Relaxed structures: P63mc CdBr2(0001) on I-42d CuInSe2(101)

8 cells of CdBr2(0001) on 3 of CuInSe2(101), with [1-100] along [11-1]; the film is strained by +2.8% and −0.7% in the plane and −0.7% along its normal. The learned potential PET-MAD placed the film on the substrate, for up to three pairs of terminations. DFT then relaxed up to 6 Å on each side of the interface, with the rest of the substrate held and the rest of the film rigid, and the same atoms of each slab alone.

The interface (64 Br, 32 Cd, 30 Cu, 30 In and 60 Se atoms), relaxed in r2SCAN+rVV10:
216
Lattice="-2.893 6.4874 0 -14.4651 -6.4874 0 0 0 64" pbc="T T F"
Se -13.08 -0.687 7.174
Se -7.294 -0.687 7.174
Se -4.401 5.8 7.174
Se -15.65 -3.128 8.342
Se -9.864 -3.128 8.342
Se -6.971 3.359 8.342
In -14.028 1.174 8.55
In -8.242 1.174 8.55
In -2.456 1.174 8.55
In -11.549 -1.331 9.116
In -5.763 -1.331 9.116
In -2.87 5.156 9.116
Se -13.145 -5.708 10.077
Se -10.252 0.78 10.077
Se -4.466 0.78 10.077
Cu -14.609 -3.773 10.399
Cu -8.823 -3.773 10.399
Cu -5.93 2.715 10.399
Se -13.173 -1.92 11.112
Se -7.387 -1.92 11.112
Se -4.494 4.567 11.112
Cu -14.447 0.029 11.741
Cu -8.661 0.029 11.741
Cu -2.875 0.029 11.741
Se -13.031 1.921 12.268
Se -7.245 1.921 12.268
Se -1.458 1.921 12.268
In -11.572 -2.544 13.063
In -5.786 -2.544 13.063
In -2.893 3.944 13.063
Se -15.737 -0.599 13.71
Se -9.951 -0.599 13.71
Se -4.165 -0.599 13.71
In -14.465 -5.142 14.357
In -11.572 1.345 14.357
In -5.786 1.345 14.357
Se -13.019 -3.12 15.161
Se -7.233 -3.12 15.161
Se -4.34 3.368 15.161
Cu -14.465 -1.253 15.652
Cu -8.679 -1.253 15.652
Cu -2.893 -1.253 15.652
Se -13.193 0.691 16.299
Se -7.407 0.691 16.299
Se -1.621 0.691 16.299
Cu -11.572 -3.852 16.947
Cu -8.679 2.635 16.947
Cu -2.893 2.635 16.947
Se -15.912 -1.986 17.438
Se -10.126 -1.986 17.438
Se -7.233 4.502 17.438
In -14.465 -6.451 18.242
In -11.572 0.037 18.242
In -5.786 0.037 18.242
Se -12.844 -4.506 18.889
Se -9.951 1.981 18.889
Se -4.165 1.981 18.889
In -14.465 -2.562 19.536
In -8.679 -2.562 19.536
In -5.786 3.926 19.536
Se -13.019 -0.54 20.34
Se -7.233 -0.54 20.34
Se -1.447 -0.54 20.34
Cu -11.572 -5.16 20.831
Cu -8.679 1.327 20.831
Cu -2.893 1.327 20.831
Se -10.3 -3.216 21.478
Se -7.407 3.271 21.478
Se -1.621 3.271 21.478
Cu -11.572 -1.272 22.126
Cu -5.786 -1.272 22.126
Cu -2.893 5.216 22.126
Se -15.912 0.595 22.617
Se -10.126 0.595 22.617
Se -4.34 0.595 22.617
In -14.465 -3.87 23.42
In -8.679 -3.87 23.42
In -5.786 2.617 23.42
Se -12.844 -1.926 24.068
Se -7.058 -1.926 24.068
Se -4.165 4.561 24.068
In -14.465 0.018 24.715
In -8.679 0.018 24.715
In -2.893 0.018 24.715
Se -10.126 -4.447 25.519
Se -7.233 2.041 25.519
Se -1.447 2.041 25.519
Cu -11.572 -2.58 26.01
Cu -5.786 -2.58 26.01
Cu -2.893 3.907 26.01
Se -16.086 -0.636 26.657
Se -10.3 -0.636 26.657
Se -4.514 -0.636 26.657
Cu -14.455 -5.174 27.293
Cu -11.566 1.308 27.293
Cu -5.767 1.319 27.285
Se -13.016 -3.316 27.792
Se -10.128 3.167 27.783
Se -4.329 3.169 27.799
In -14.503 -1.34 28.614
In -8.711 -1.34 28.604
In -5.811 5.152 28.605
Se -12.929 0.683 29.181
Se -7.149 0.686 29.159
Se -1.354 0.69 29.183
In -11.67 -3.884 29.97
In -8.785 2.599 29.961
In -3.008 2.586 29.994
Se -16.053 -1.772 30.697
Se -10.247 -1.769 30.69
Se -4.462 -1.782 30.682
Cu -14.18 -5.917 30.808
Cu -5.523 0.539 30.785
Cu -11.284 0.561 30.799
Cu -14.472 -3.197 31.503
Cu -8.681 -3.212 31.495
Cu -5.803 3.251 31.496
Se -12.834 -4.604 32.136
Se -4.191 1.823 32.142
Se -9.939 1.868 32.13
Br -10.6 -3.982 35.034
Br -7.026 -2.327 35.037
Br -13.911 -1.548 35.007
Br -3.404 -0.732 35.01
Br -6.684 1.71 35
Br -14.297 -5.635 35.106
Br -10.283 0.013 35.074
Br -3.007 3.36 35.097
Cd -12.93 -3.698 36.531
Cd -9.304 -2.102 36.629
Cd -5.702 -0.457 36.558
Cd -12.575 0.327 36.576
Cd -2.101 1.153 36.63
Cd -8.954 1.967 36.552
Cd -5.35 3.611 36.554
Cd -16.179 -1.282 36.661
Br -11.628 -1.837 38.129
Br -7.982 -0.177 38.128
Br -14.848 0.634 38.122
Br -4.405 1.436 38.112
Br -11.227 2.225 38.123
Br -7.634 3.864 38.105
Br -15.196 -3.44 38.15
Br -4.048 5.477 38.164
Br -14.288 -5.557 41.259
Br -10.672 -3.935 41.259
Br -7.056 -2.313 41.259
Br -13.927 -1.502 41.259
Br -3.439 -0.691 41.259
Br -10.31 0.12 41.259
Br -6.694 1.741 41.259
Br -3.078 3.363 41.259
Cd -15.252 -3.396 42.81
Cd -11.636 -1.774 42.81
Cd -8.02 -0.152 42.81
Cd -14.891 0.659 42.81
Cd -4.403 1.47 42.81
Cd -11.274 2.281 42.81
Cd -7.658 3.903 42.81
Cd -4.042 5.525 42.81
Br -12.963 -3.663 44.362
Br -9.347 -2.041 44.362
Br -16.218 -1.23 44.362
Br -5.731 -0.419 44.362
Br -12.602 0.392 44.362
Br -2.114 1.203 44.362
Br -8.985 2.014 44.362
Br -5.369 3.635 44.362
Br -14.285 -5.566 47.519
Br -10.669 -3.944 47.519
Br -7.053 -2.322 47.519
Br -13.923 -1.511 47.519
Br -3.436 -0.7 47.519
Br -10.307 0.111 47.519
Br -6.691 1.733 47.519
Br -3.075 3.355 47.519
Cd -12.959 -3.672 49.071
Cd -9.343 -2.05 49.071
Cd -16.214 -1.239 49.071
Cd -5.727 -0.428 49.071
Cd -12.598 0.383 49.071
Cd -2.11 1.194 49.071
Cd -8.981 2.005 49.071
Cd -5.365 3.627 49.071
Br -15.247 -3.405 50.625
Br -11.63 -1.784 50.625
Br -8.014 -0.162 50.625
Br -14.885 0.649 50.625
Br -4.398 1.46 50.625
Br -11.269 2.271 50.625
Br -7.652 3.893 50.625
Br -4.036 5.515 50.625
Br -14.304 -5.526 53.756
Br -10.688 -3.905 53.756
Br -7.072 -2.283 53.756
Br -13.942 -1.472 53.756
Br -3.455 -0.661 53.756
Br -10.326 0.15 53.756
Br -6.71 1.772 53.756
Br -3.094 3.394 53.756
Cd -15.269 -3.367 55.297
Cd -11.652 -1.745 55.297
Cd -8.036 -0.123 55.297
Cd -14.907 0.688 55.297
Cd -4.42 1.499 55.297
Cd -11.291 2.31 55.297
Cd -7.674 3.932 55.297
Cd -4.058 5.553 55.297
Br -12.977 -3.637 56.837
Br -9.361 -2.015 56.837
Br -16.232 -1.204 56.837
Br -5.744 -0.393 56.837
Br -12.615 0.418 56.837
Br -2.128 1.229 56.837
Br -8.999 2.04 56.837
Br -5.383 3.662 56.837

The strained slab of P63mc CdBr2(0001) alone (64 Br and 32 Cd atoms), relaxed in r2SCAN+rVV10:
96
Lattice="-2.893 6.4874 0 -14.4651 -6.4874 0 0 0 35.84" pbc="T T F"
Br -14.27 -5.612 7.02
Br -10.659 -3.992 7.015
Br -7.037 -2.373 7.021
Br -13.909 -1.558 7.02
Br -3.422 -0.747 7.017
Br -10.291 0.061 7.015
Br -6.679 1.684 7.016
Br -3.059 3.306 7.018
Cd -12.943 -3.719 8.566
Cd -9.327 -2.102 8.561
Cd -16.198 -1.287 8.564
Cd -5.708 -0.478 8.566
Cd -12.58 0.336 8.561
Cd -2.093 1.145 8.564
Cd -8.963 1.955 8.562
Cd -5.348 3.577 8.562
Br -15.232 -3.451 10.106
Br -11.615 -1.827 10.103
Br -8.001 -0.21 10.104
Br -14.871 0.604 10.105
Br -4.381 1.417 10.105
Br -11.25 2.225 10.104
Br -7.638 3.849 10.104
Br -4.021 5.468 10.105
Br -14.29 -5.567 13.246
Br -10.674 -3.945 13.246
Br -7.058 -2.323 13.246
Br -13.929 -1.512 13.246
Br -3.442 -0.701 13.246
Br -10.313 0.11 13.246
Br -6.696 1.731 13.246
Br -3.08 3.353 13.246
Cd -15.255 -3.406 14.797
Cd -11.638 -1.784 14.797
Cd -8.022 -0.162 14.797
Cd -14.893 0.649 14.797
Cd -4.406 1.46 14.797
Cd -11.277 2.271 14.797
Cd -7.66 3.893 14.797
Cd -4.044 5.515 14.797
Br -12.966 -3.673 16.349
Br -9.349 -2.051 16.349
Br -16.22 -1.24 16.349
Br -5.733 -0.429 16.349
Br -12.604 0.382 16.349
Br -2.117 1.193 16.349
Br -8.988 2.004 16.349
Br -5.371 3.625 16.349
Br -14.287 -5.575 19.507
Br -10.671 -3.954 19.507
Br -7.055 -2.332 19.507
Br -13.926 -1.521 19.507
Br -3.439 -0.71 19.507
Br -10.309 0.101 19.507
Br -6.693 1.723 19.507
Br -3.077 3.345 19.507
Cd -12.961 -3.682 21.058
Cd -9.345 -2.06 21.058
Cd -16.216 -1.249 21.058
Cd -5.729 -0.438 21.058
Cd -12.6 0.373 21.058
Cd -2.113 1.184 21.058
Cd -8.983 1.995 21.058
Cd -5.367 3.617 21.058
Br -15.249 -3.415 22.612
Br -11.633 -1.794 22.612
Br -8.016 -0.172 22.612
Br -14.887 0.639 22.612
Br -4.4 1.45 22.612
Br -11.271 2.261 22.612
Br -7.655 3.883 22.612
Br -4.038 5.505 22.612
Br -14.306 -5.536 25.743
Br -10.69 -3.914 25.743
Br -7.074 -2.293 25.743
Br -13.945 -1.482 25.743
Br -3.458 -0.671 25.743
Br -10.328 0.14 25.743
Br -6.712 1.762 25.743
Br -3.096 3.384 25.743
Cd -15.271 -3.377 27.284
Cd -11.655 -1.755 27.284
Cd -8.038 -0.133 27.284
Cd -14.909 0.678 27.284
Cd -4.422 1.489 27.284
Cd -11.293 2.3 27.284
Cd -7.677 3.922 27.284
Cd -4.061 5.543 27.284
Br -12.979 -3.647 28.825
Br -9.363 -2.025 28.825
Br -16.234 -1.214 28.825
Br -5.747 -0.403 28.825
Br -12.618 0.408 28.825
Br -2.13 1.219 28.825
Br -9.001 2.03 28.825
Br -5.385 3.651 28.825

The interface (64 Br, 32 Cd, 30 Cu, 30 In and 60 Se atoms), relaxed in r2SCAN+rVV10:
216
Lattice="-2.893 6.4874 0 -14.4651 -6.4874 0 0 0 64" pbc="T T F"
Se -12.857 -4.429 7.185
Se -9.964 2.059 7.185
Se -4.178 2.059 7.185
Cu -14.464 -5.808 7.958
Cu -11.571 0.68 7.958
Cu -5.785 0.68 7.958
Cu -14.17 -3.112 8.553
Cu -8.384 -3.112 8.553
Cu -5.491 3.376 8.553
Se -13.161 -0.758 8.732
Se -7.375 -0.758 8.732
Se -4.482 5.729 8.732
In -11.69 -5.101 9.377
In -8.797 1.387 9.377
In -3.011 1.387 9.377
Se -15.82 -3.203 10.191
Se -10.034 -3.203 10.191
Se -7.141 3.284 10.191
In -11.594 -1.179 10.78
In -5.808 -1.179 10.78
In -2.915 5.309 10.78
Se -13.01 -5.686 11.583
Se -10.117 0.802 11.583
Se -4.331 0.802 11.583
Cu -14.465 -3.834 12.075
Cu -8.679 -3.834 12.075
Cu -5.786 2.654 12.075
Se -13.193 -1.889 12.722
Se -7.407 -1.889 12.722
Se -4.514 4.598 12.722
Cu -14.465 0.055 13.369
Cu -8.679 0.055 13.369
Cu -2.893 0.055 13.369
Se -13.019 1.922 13.86
Se -7.233 1.922 13.86
Se -1.447 1.921 13.86
In -11.572 -2.544 14.664
In -5.786 -2.544 14.664
In -2.893 3.944 14.664
Se -15.737 -0.599 15.312
Se -9.951 -0.599 15.312
Se -4.165 -0.599 15.312
In -14.465 -5.142 15.959
In -11.572 1.345 15.959
In -5.786 1.345 15.959
Se -13.019 -3.12 16.763
Se -7.233 -3.12 16.763
Se -4.34 3.368 16.763
Cu -14.465 -1.253 17.254
Cu -8.679 -1.253 17.254
Cu -2.893 -1.253 17.254
Se -13.193 0.691 17.901
Se -7.407 0.691 17.901
Se -1.621 0.691 17.901
Cu -11.572 -3.852 18.548
Cu -8.679 2.635 18.548
Cu -2.893 2.635 18.548
Se -15.912 -1.986 19.039
Se -10.126 -1.986 19.039
Se -7.233 4.502 19.039
In -14.465 -6.451 19.843
In -11.572 0.037 19.843
In -5.786 0.037 19.843
Se -12.844 -4.506 20.49
Se -9.951 1.981 20.49
Se -4.165 1.981 20.49
In -14.465 -2.562 21.138
In -8.679 -2.562 21.138
In -5.786 3.926 21.138
Se -13.019 -0.54 21.942
Se -7.233 -0.54 21.942
Se -1.447 -0.54 21.942
Cu -11.572 -5.16 22.432
Cu -8.679 1.327 22.432
Cu -2.893 1.327 22.432
Se -10.3 -3.216 23.08
Se -7.407 3.271 23.08
Se -1.621 3.271 23.08
Cu -11.572 -1.272 23.727
Cu -5.786 -1.272 23.727
Cu -2.893 5.216 23.727
Se -15.912 0.595 24.218
Se -10.126 0.595 24.218
Se -4.34 0.595 24.218
In -14.465 -3.87 25.022
In -8.679 -3.87 25.022
In -5.786 2.617 25.022
Se -12.844 -1.926 25.669
Se -7.058 -1.926 25.669
Se -4.165 4.561 25.669
In -14.465 0.018 26.317
In -8.679 0.018 26.317
In -2.893 0.018 26.317
Se -10.134 -4.448 27.125
Se -7.243 2.037 27.124
Se -1.456 2.036 27.121
Cu -11.576 -2.566 27.641
Cu -5.794 -2.573 27.642
Cu -2.902 3.912 27.638
Se -16.078 -0.628 28.249
Se -10.288 -0.619 28.259
Se -4.502 -0.623 28.253
Cu -14.598 -5.274 28.976
Cu -11.702 1.227 28.987
Cu -5.925 1.211 28.986
Se -13.159 -3.324 29.3
Se -10.258 3.176 29.323
Se -4.473 3.157 29.308
In -14.447 -1.196 30.236
In -2.846 -1.184 30.225
In -8.66 -1.182 30.254
In -11.171 -3.731 30.842
In -8.268 2.8 30.877
In -2.484 2.758 30.856
Se -12.762 0.587 31.037
Se -1.167 0.598 31.044
Se -6.981 0.617 31.051
Se -10.208 -1.85 32.17
Se -16.012 -1.813 32.154
Se -4.399 -1.773 32.155
Br -12.37 -2.376 35.042
Br -5.094 0.854 35.002
Br -11.955 1.678 35.025
Br -1.481 2.45 35.049
Br -4.711 4.909 34.999
Br -8.677 -0.71 35.098
Br -15.578 0.119 35.058
Br -8.403 3.251 35.105
Cd -10.036 -2.654 36.529
Cd -6.04 3.007 36.537
Cd -2.447 4.65 36.547
Cd -13.662 -4.261 36.633
Cd -6.414 -1.015 36.627
Cd -13.294 -0.193 36.578
Cd -2.803 0.584 36.567
Cd -9.691 1.406 36.678
Br -11.345 -4.521 38.133
Br -14.639 -2.092 38.118
Br -4.107 -1.311 38.103
Br -11.018 -0.51 38.131
Br -0.517 0.304 38.131
Br -3.769 2.754 38.107
Br -7.776 -2.909 38.154
Br -7.346 1.149 38.162
Br -12.3 -2.419 41.259
Br -8.684 -0.797 41.259
Br -15.555 0.013 41.259
Br -5.067 0.824 41.259
Br -11.938 1.635 41.259
Br -1.451 2.446 41.259
Br -8.322 3.257 41.259
Br -4.706 4.879 41.259
Cd -11.336 -4.581 42.81
Cd -7.72 -2.959 42.81
Cd -14.591 -2.148 42.81
Cd -4.103 -1.337 42.81
Cd -10.974 -0.526 42.81
Cd -0.487 0.285 42.81
Cd -7.358 1.096 42.81
Cd -3.742 2.718 42.81
Br -13.625 -4.313 44.362
Br -10.009 -2.691 44.362
Br -6.392 -1.07 44.362
Br -13.263 -0.259 44.362
Br -2.776 0.552 44.362
Br -9.647 1.363 44.362
Br -6.031 2.985 44.362
Br -2.415 4.607 44.362
Br -12.303 -2.411 47.519
Br -8.687 -0.789 47.519
Br -15.558 0.022 47.519
Br -5.071 0.833 47.519
Br -11.941 1.644 47.519
Br -1.454 2.455 47.519
Br -8.325 3.266 47.519
Br -4.709 4.888 47.519
Cd -13.629 -4.305 49.071
Cd -10.013 -2.683 49.071
Cd -6.397 -1.061 49.071
Cd -13.267 -0.25 49.071
Cd -2.78 0.561 49.071
Cd -9.651 1.372 49.071
Cd -6.035 2.994 49.071
Cd -2.419 4.616 49.071
Br -11.342 -4.571 50.625
Br -7.725 -2.949 50.625
Br -14.596 -2.138 50.625
Br -4.109 -1.327 50.625
Br -10.98 -0.516 50.625
Br -0.493 0.295 50.625
Br -7.364 1.106 50.625
Br -3.748 2.728 50.625
Br -12.284 -2.45 53.756
Br -8.668 -0.828 53.756
Br -15.539 -0.017 53.756
Br -5.051 0.794 53.756
Br -11.923 1.605 53.756
Br -1.435 2.416 53.756
Br -8.306 3.227 53.756
Br -4.69 4.848 53.756
Cd -11.32 -4.61 55.297
Cd -7.703 -2.988 55.297
Cd -14.574 -2.177 55.297
Cd -4.087 -1.366 55.297
Cd -10.958 -0.555 55.297
Cd -0.471 0.256 55.297
Cd -7.342 1.067 55.297
Cd -3.725 2.689 55.297
Br -13.611 -4.34 56.838
Br -9.995 -2.718 56.838
Br -6.379 -1.096 56.838
Br -13.25 -0.285 56.838
Br -2.762 0.526 56.838
Br -9.633 1.337 56.838
Br -6.017 2.959 56.838
Br -2.401 4.581 56.838
